Relaxed structures: amorphous Al51Si37P12 oxide

A learned potential made each cell by melting and quenching, and DFT then relaxed it at 0 K.

A cell of the glass, with its volume free (Al18O63P4Si13), relaxed in r2SCAN+rVV10:
98
Lattice="10.8363 0 0 0 10.8363 0 0 0 10.8363" pbc="T T T"
O 5.148 9.287 0.267
O 9.114 9.828 0.545
O 6.773 0.99 0.552
Si 5.692 5.064 0.728
Al 8.622 0.741 0.81
O 8.927 4.819 0.814
O 4.18 4.504 0.903
O 2.654 10.041 1.142
O 4.478 2.027 1.326
O 9.322 2.203 1.267
Si 3.259 3.188 1.324
O 6.494 3.739 1.384
O 5.674 6.498 1.371
O 2.039 1.7 1.501
Si 6.076 2.187 1.516
Al 5.761 8.188 1.563
Si 9.52 3.693 1.843
O 0.266 3.898 1.935
O 7.433 8.424 1.997
Si 8.751 9.281 2.057
Si 2.29 0.216 2.285
O 8.366 10.832 2.572
O 10.095 8.665 2.7
O 4.781 8.842 2.844
O 2.774 3.628 2.917
O 1.496 6.252 2.912
O 6.666 1.986 3.016
O 0.866 10.751 3.012
Al 1.203 4.615 3.121
O 8.872 3.88 3.293
O 3.52 0.112 3.429
O 1.937 8.55 3.603
Si 0.46 9.282 3.63
Al 7.35 3.472 3.939
P 4.574 9.861 3.93
Al 7.393 0.603 3.977
Si 2.395 7.02 3.972
O 3.879 6.39 4.12
O 5.832 10.655 4.228
O 6.358 4.744 4.424
Al 2.693 3.285 4.707
O 1.342 4.441 4.934
Al 4.911 5.353 5.042
O 2.062 1.724 5.06
O 7.726 2.123 5.142
O 10.685 9.296 5.1
O 8.329 10.405 5.105
O 4.164 9.112 5.182
O 4.125 3.719 5.538
O 1.954 7.03 5.613
O 2.107 10.161 5.834
P 2.089 0.796 6.258
Al 2.839 8.538 6.282
Al 1.172 5.544 6.431
P 8.043 10.139 6.547
Al 0.195 9.973 6.626
Si 7.632 2.083 6.778
O 7.292 8.851 6.775
O 5.004 5.543 6.897
O 0.755 0.823 7.014
O 10.508 6.245 7.044
O 7.207 0.496 7.111
O 3.34 1.085 7.067
Al 4.908 3.747 7.158
O 6.445 3.003 7.268
O 9.375 10.113 7.388
O 9.075 2.261 7.505
O 3.8 7.836 7.5
O 1.206 8.773 7.572
O 1.911 4.708 7.745
Si 4.637 6.645 8.144
Al 7.297 8.205 8.412
Si 10.032 6.634 8.513
O 4.019 3.132 8.574
Al 3.692 1.403 8.744
O 6.036 7.175 8.694
O 9.036 7.94 8.757
Si 9.409 2.189 9.116
P 1.157 8.588 9.128
Al 2.858 4.425 9.169
O 9.171 5.463 9.17
O 3.901 5.8 9.297
O 4.758 0.211 9.418
O 0.569 7.157 9.367
O 7.382 9.645 9.417
Al 9.222 9.776 9.535
O 0.075 2.468 9.591
O 0.172 9.637 9.601
O 8.252 3.14 9.727
O 2.529 8.735 9.7
O 9.021 0.743 9.78
O 2.421 0.797 9.785
Si 8.215 4.673 10.216
O 6.652 5.121 10.215
Al 6.139 10.48 10.288
Al 3.48 10.045 10.475
Al 1.376 1.949 10.605
O 2.36 3.447 10.691

A cell of the glass, with its volume free (Al18O63P4Si13), relaxed in r2SCAN+rVV10:
98
Lattice="10.6096 0 0 0 10.6096 0 0 0 10.6096" pbc="T T T"
Si 2.611 1.449 0.04
O 9.379 1.779 0.156
O 3.041 10.539 0.205
O 1.905 4.665 0.253
Si 9.115 3.426 0.353
O 6.233 1.038 0.587
Al 6.112 4.531 0.587
O 7.709 3.849 0.88
O 6.312 6.251 0.851
O 10.236 9.11 0.927
O 4.046 7.764 0.987
Al 3.32 3.749 1.116
Si 7.384 7.408 1.169
O 10.304 3.984 1.278
Al 3.394 9.31 1.396
Si 0.891 5.037 1.542
O 6.883 8.897 1.472
O 2.471 2.165 1.618
O 0.417 6.522 1.652
O 4.949 3.89 1.922
Al 6.21 10.433 1.883
Al 0.338 8.167 2.156
O 8.27 6.86 2.433
O 1.981 8.868 2.35
O 4.543 10.123 2.421
O 2.06 4.686 2.631
O 6.983 3.193 3.344
Si 5.354 3.277 3.431
O 6.571 0.375 3.544
O 0.92 0.723 3.463
Al 2.511 1.701 3.498
O 4.432 1.946 3.547
O 10.492 8.757 3.764
Al 1.545 9.678 3.834
Al 7.786 6.401 3.977
Al 4.793 0.147 4.14
O 9.667 2.785 4.119
Al 1.832 4.586 4.427
O 2.995 0.189 4.51
Si 8.157 3.176 4.478
O 6.281 7.039 4.508
O 2.111 2.939 4.65
O 5.019 4.278 4.628
Al 10.461 1.333 4.725
O 8.3 4.85 4.802
O 9.111 0.191 4.907
O 0.338 5.341 4.904
O 4.951 9.061 4.952
Al 7.352 0.589 5.125
Al 9.295 9.003 5.072
O 8.962 7.09 5.186
O 1.983 8.775 5.322
O 7.421 9.195 5.276
P 6.159 8.298 5.371
O 2.861 5.58 5.527
Si 9.588 5.647 5.608
O 7.645 2.274 5.684
O 5.572 0.756 5.89
Al 4.251 4.523 6.148
Al 2.362 7.228 6.104
O 0.844 0.969 6.207
Al 2.24 10.354 6.247
O 9.824 9.004 6.754
O 6.211 7.825 6.85
Si 4.714 1.36 7.147
O 0.887 7.195 7.113
O 3.673 7.661 7.099
O 3.244 0.76 7.202
O 4.545 3.021 7.187
O 9.362 5.185 7.176
O 5.085 5.429 7.451
O 0.293 3.288 7.611
P 0.348 8.548 7.639
Si 5.008 7.049 7.67
O 1.45 9.584 7.765
Al 0.852 1.554 7.908
P 10.156 4.408 8.259
O 2.785 4.47 8.344
O 9.896 0.889 8.395
O 5.322 1.025 8.618
Al 4.369 3.848 8.889
O 7.672 1.619 9.026
O 0.428 5.456 8.96
O 10.367 8.279 9.035
O 5.238 7.365 9.227
O 9.19 3.966 9.359
Si 2.012 5.402 9.358
P 8.934 0.935 9.523
O 1.481 1.655 9.533
O 2.674 6.825 9.642
O 5.959 3.381 9.693
Si 6.193 1.734 9.769
O 8.563 10.111 9.908
O 3.683 2.68 10.24
Si 9.4 8.721 10.268
O 4.388 5.13 10.445
Si 4.206 6.822 10.356
O 8.369 7.511 10.458

A cell of the glass, with its volume free (Al18O63P4Si13), relaxed in r2SCAN+rVV10:
98
Lattice="10.7424 0 0 0 10.7424 0 0 0 10.7424" pbc="T T T"
Al 0.714 1.402 0.017
Al 2.571 4.921 0.081
O 8.149 3.114 0.197
O 3.781 3.497 0.235
O 5.393 7.232 0.208
O 2.55 1.096 0.289
O 7.549 9.227 0.29
O 8.775 5.749 0.862
O 2.911 6.652 0.896
O 8.432 0.588 1.074
Si 1.842 7.924 1.18
Si 8.752 2.173 1.341
O 10.465 2.344 1.274
O 2.732 9.283 1.309
Si 4.573 6.748 1.449
P 8.168 9.878 1.532
Si 2.624 0.109 1.658
O 9.518 9.247 1.783
O 4.797 5.255 1.938
Al 3.952 3.788 1.964
O 2.177 4.076 1.965
O 1.262 0.471 2.431
O 3.953 0.58 2.446
Al 0.573 3.559 2.45
P 8.773 5.507 2.371
O 0.977 7.584 2.472
O 9.996 4.649 2.711
O 4.654 7.687 2.746
O 7.233 9.709 2.698
O 8.158 2.387 2.8
O 7.454 4.897 2.813
O 5.153 2.836 2.892
Al 10.126 8.043 2.888
O 8.912 6.832 3.078
Al 6.872 3.357 3.413
Si 4.659 1.415 3.651
Al 0.484 0.91 3.93
O 0.659 2.686 3.996
O 5.969 0.754 4.21
Al 6.493 9.863 4.342
Si 4.597 7.443 4.365
O 9.958 8.783 4.411
O 9.615 0.475 4.516
O 3.007 7.241 4.7
O 3.602 1.851 4.761
O 5.385 6.138 4.88
O 5.228 8.821 4.937
O 1.396 0.027 5.14
O 6.641 3.494 5.139
P 9.331 9.884 5.229
O 1.159 5.254 5.254
O 7.848 9.726 5.444
Al 0.446 3.653 5.571
Si 1.925 6.59 5.718
Al 2.588 1.11 5.898
O 9.557 3.427 6.004
Al 5.846 4.9 5.957
O 0.982 7.873 6.162
Al 7.93 3.288 6.432
O 1.425 2.31 6.519
Al 1.278 9.635 6.562
O 10.056 9.738 6.597
O 7.374 4.982 6.894
O 2.904 10.459 6.945
O 4.492 4.468 7.045
O 2.783 6.283 7.076
O 8.856 7.055 7.239
O 5.647 0.301 7.338
Al 10.34 7.937 7.53
O 7.266 2.37 7.723
Al 4.362 10.028 7.768
O 1.012 4.247 7.851
P 3.912 5.629 7.877
Si 8.144 5.876 8.017
O 5.041 6.63 8.005
Si 1.496 2.714 8.127
O 0.94 9.258 8.29
Si 6.52 1.141 8.431
O 3.002 2.333 8.52
O 0.401 6.705 8.47
O 6.9 8.423 8.681
O 9.368 4.868 8.859
Si 0.277 5.223 8.941
O 7.735 0.186 9.02
O 4.216 8.993 9.062
O 0.498 2.111 9.21
O 3.337 5.273 9.225
O 9.458 8.827 9.227
O 7.22 5.774 9.345
Al 5.422 7.767 9.315
Si 7.904 9.383 9.41
O 5.459 1.491 9.639
Si 0.252 9.24 9.75
Al 3.872 2.059 9.995
Al 8.224 4.722 10.316
O 0.879 4.846 10.394
O 0.88 8.058 10.649
O 0.162 10.558 10.596

A cell of the glass, with its volume free (Al17O64P5Si13), relaxed in r2SCAN+rVV10:
99
Lattice="10.7908 0 0 0 10.7908 0 0 0 10.7908" pbc="T T T"
Al 5.646 10.383 0.083
O 0.689 3.472 0.301
O 4.134 9.471 0.442
P 1.311 6.959 0.519
O 8.346 7.2 0.522
O 6.746 4.833 0.581
Al 8.368 5.46 0.584
Si 8.484 8.785 0.616
Al 10.349 2.109 0.826
O 6.994 9.537 0.935
O 2.102 5.823 1.31
O 4.676 6.022 1.254
O 9.094 3.145 1.431
O 5.664 0.791 1.451
Al 4.177 2.039 1.556
P 5.681 4.907 1.665
O 0.68 7.797 1.652
O 9.407 9.513 1.699
Al 1.562 4.065 1.771
O 5.03 3.583 1.929
O 2.538 2.715 2.163
Al 4.031 9.725 2.223
O 3.282 0.479 2.333
O 0.074 1.235 2.299
O 8.802 5.387 2.407
Al 3.465 6.462 2.394
Al 6.78 10.614 2.42
O 3.019 8.22 2.706
Si 9.543 3.944 2.77
Al 1.781 1.193 2.893
O 0.31 4.266 2.925
O 6.217 5.437 2.994
Si 1.354 8.453 3.028
Al 9.979 10.502 3.015
O 1.047 10.002 3.144
O 8.137 0.689 3.176
O 5.444 9.815 3.366
Al 7.672 6.147 3.614
O 3.133 5.446 3.709
O 7.77 7.859 3.675
O 6.5 2.507 4.05
O 9.037 3.094 4.045
O 0.905 7.521 4.23
Si 8.021 1.889 4.331
O 9.516 9.668 4.476
O 1.912 1.578 4.601
O 4.272 3.333 4.69
Si 8.349 8.688 4.969
Si 3.831 4.924 5.061
O 7.972 5.407 5.122
P 5.442 2.481 5.18
Al 5.532 10.096 5.172
O 5.072 1.031 5.393
O 10.448 1.195 5.583
O 5 5.882 5.55
O 7.07 9.488 5.598
O 7.957 1.373 5.835
P 1.077 1.666 5.848
Si 0.992 7.435 5.859
O 8.994 7.591 6.035
O 4.145 9.394 5.971
O 0.558 5.923 6.246
O 2.65 7.47 6.158
O 0.886 3.139 6.278
O 2.832 4.708 6.304
O 6.024 3.208 6.392
Si 8.259 6.19 6.492
O 0.512 8.734 6.613
Al 9.286 1.271 6.941
Si 1.332 4.612 6.852
O 1.652 0.782 6.955
P 3.538 8.434 6.971
Al 5.385 6.232 7.224
O 7.017 6.629 7.387
O 9.006 5.085 7.453
Al 0.969 10.051 7.63
O 4.541 7.67 7.778
O 9.97 10.742 7.932
Si 5.536 3.483 7.98
O 2.67 9.17 8.014
O 4.455 2.297 8.116
O 9.35 2.593 8.068
O 4.884 4.902 8.191
O 1.129 4.573 8.429
Si 8.534 3.909 8.464
O 6.992 3.492 8.712
O 5.514 0.331 9.365
Si 4.193 1.326 9.393
O 2.888 0.396 9.479
O 0.78 9.77 9.477
Si 10.057 10.438 9.559
Al 0.176 4.59 9.825
O 9.151 4.564 9.915
O 8.931 9.348 9.938
Al 2.642 9.516 9.892
O 9.977 0.971 10.42
O 0.248 6.231 10.544
O 2.256 7.802 10.513
O 4.111 2.298 10.651

A cell of the glass, with its volume free (Al18O63P4Si13), relaxed in r2SCAN+rVV10:
98
Lattice="10.8904 0 0 0 10.8904 0 0 0 10.8904" pbc="T T T"
Al 3.254 2.422 0.238
O 2.803 4.139 0.185
O 6.205 0.057 0.348
O 8.919 3.945 0.265
Al 0.207 1.222 0.69
Al 7.762 8.898 0.97
O 4.886 6.1 1.136
O 2.144 6.425 1.176
O 10.819 10.502 1.337
O 9.445 8.395 1.396
Al 9.064 5.042 1.54
Al 3.358 5.261 1.515
O 7.616 5.953 1.59
O 3.878 1.792 1.666
O 10.478 5.993 1.685
Si 6.701 0.436 1.819
O 7.188 1.929 1.855
O 6.384 8.11 1.906
O 0.061 2.205 2.087
Si 0.91 6.711 2.122
P 10.406 9.29 2.121
O 7.811 10.226 2.139
Si 6.213 6.406 2.162
O 0.909 8.437 2.253
O 5.907 4.176 2.803
O 5.357 10.858 2.799
O 9.01 3.855 2.937
Si 3.957 0.949 3.036
Al 7.307 3.162 3.039
O 3.858 8.349 2.973
O 3.161 4.526 3.127
Al 5.425 8.993 3.226
O 2.715 10.839 3.289
Si 10.337 2.911 3.385
Al 2.426 9.128 3.389
O 1.309 6.324 3.646
O 10.057 9.506 3.572
O 5.998 6.551 3.772
Al 4.656 3.699 3.949
O 0.635 3.845 3.944
Si 1.838 4.882 4.136
O 4.232 2.039 4.167
O 9.811 1.979 4.601
O 7.222 2.345 4.556
O 1.739 8.585 4.909
O 5.935 9.259 4.883
Al 9.188 9.429 5.102
Si 6.123 5.766 5.249
Si 8.377 1.537 5.301
O 8.275 10.833 5.252
O 5.05 4.604 5.358
O 2.383 4.849 5.612
O 7.655 5.396 5.627
O 8.164 8.075 5.758
Si 6.532 8.413 6.076
O 2.297 2.01 6.198
P 1.132 9.005 6.217
O 10.525 9.17 6.181
O 5.779 7.002 6.274
O 1.655 10.513 6.332
Al 8.475 6.453 6.742
O 4.062 0.376 6.786
Al 2.159 3.648 6.8
P 2.606 0.716 6.887
O 8.274 1.864 6.909
O 0.476 3.668 7.229
O 10.061 5.8 7.154
O 1.441 8.099 7.376
O 5.919 3.026 7.562
O 6.533 9.133 7.596
O 3.903 8.85 7.793
Si 7.058 1.982 7.942
Al 4.958 10.175 7.924
P 10.599 4.688 8.04
O 3.068 4.003 8.283
O 7.869 7.01 8.26
O 6.21 0.601 8.374
O 2.115 0.849 8.356
Al 4.825 3.696 8.697
O 9.425 3.939 8.672
Al 2.641 8.187 8.695
Si 7.095 8.19 8.999
O 0.652 5.244 9.136
O 7.654 2.279 9.454
O 5.341 5.052 9.521
O 3.113 6.67 9.549
Al 2.347 5.069 9.557
O 4.134 10.773 9.607
Si 2.509 10.867 9.714
O 5.715 7.89 9.765
O 1.916 9.403 9.795
Al 5.53 0.942 9.988
O 4.573 2.412 9.962
Si 9.066 2.938 9.965
O 7.944 8.96 10.121
O 10.179 1.807 10.243
Al 4.842 6.505 10.164
O 1.962 1.113 10.832

A cell of the glass, with its volume free (Al18O63P4Si13), relaxed in r2SCAN+rVV10:
98
Lattice="11.0163 0 0 0 11.0163 0 0 0 11.0163" pbc="T T T"
O 10.219 0.001 0.042
P 0.016 1.318 0.137
O 8.801 4.037 0.151
O 8.498 9.242 0.379
Al 5.651 6.216 0.812
P 9.745 5.003 0.867
O 6.383 7.881 1.004
O 4.076 6.791 1.069
Si 9.057 10.54 1.106
Si 2.511 6.943 1.221
O 7.918 0.669 1.269
O 8.957 6.172 1.448
O 10.852 1.76 1.574
O 1.926 5.525 1.691
O 5.936 2.431 2.047
O 10.505 4.402 2.047
O 2.191 8.254 2.084
Si 7.348 1.645 2.433
O 6.285 5.974 2.443
O 9.674 10.131 2.526
O 8.458 2.761 2.744
Al 11.013 2.929 2.844
Al 6.219 7.808 2.852
O 4.123 4.265 3.06
Al 2.401 4.597 3.086
Al 9.057 6.601 3.143
O 1.777 2.867 3.213
Si 5.182 3.12 3.313
O 7.941 8.126 3.255
Al 3.064 9.155 3.256
O 4.847 8.796 3.43
O 2.723 10.823 3.379
O 10.304 7.713 3.598
Si 9.342 9.017 3.666
O 7.039 0.899 3.833
Al 2.676 1.397 4.01
Al 6.564 5.476 4.09
O 4.479 1.918 4.232
O 8.356 5.333 4.165
Al 8.473 3.537 4.289
O 6.393 3.735 4.304
O 10.285 3.161 4.412
O 1.804 5.551 4.426
O 5.938 6.928 4.727
O 2.968 7.91 4.814
O 9.19 9.78 5.027
Al 5.856 1.056 5.078
Al 4.715 8.077 5.135
Si 1.951 6.754 5.448
O 2.116 1.38 5.621
O 5.502 10.521 5.655
O 8.594 3.05 6.147
Al 10.444 3.437 6.121
O 0.751 7.64 6.082
O 10.699 5.119 6.369
O 6.453 1.917 6.542
Al 8.93 9.966 6.689
O 2.735 6.047 6.784
O 4.855 8.439 6.829
O 8.567 0.653 6.98
Si 1.778 2.011 7.03
O 2.545 3.544 6.971
Si 5.773 9.732 7.016
P 7.864 1.99 7.1
O 8.792 6.855 7.093
O 7.344 9.148 7.089
O 0.214 2.359 7.163
Si 0.441 8.288 7.546
Si 9.901 5.827 7.563
O 10.287 9.359 7.57
P 2.793 4.83 7.743
O 6.252 6.154 7.775
Al 7.372 7.459 7.851
O 2.324 1.184 8.259
O 4.19 4.745 8.341
O 1.777 8.672 8.308
O 5.523 10.623 8.32
O 10.96 6.884 8.426
O 7.975 2.481 8.536
O 9.53 4.679 8.596
O 1.787 4.986 8.876
Si 5.2 5.951 8.959
O 4.267 7.235 9.235
O 7.265 7.977 9.501
Al 2.969 8.308 9.49
Al 9.152 3.334 9.577
Al 2.765 0.702 9.815
Al 0.868 6.155 9.794
Si 5.004 10.738 9.845
O 3.491 9.956 9.925
O 10.485 2.277 10.112
O 4.413 1.159 10.214
O 5.842 5.403 10.336
O 1.926 7.291 10.653
Si 7.067 8.768 10.848
O 6.108 10.081 10.779
O 1.475 0.998 10.918
O 10.761 5.522 10.885
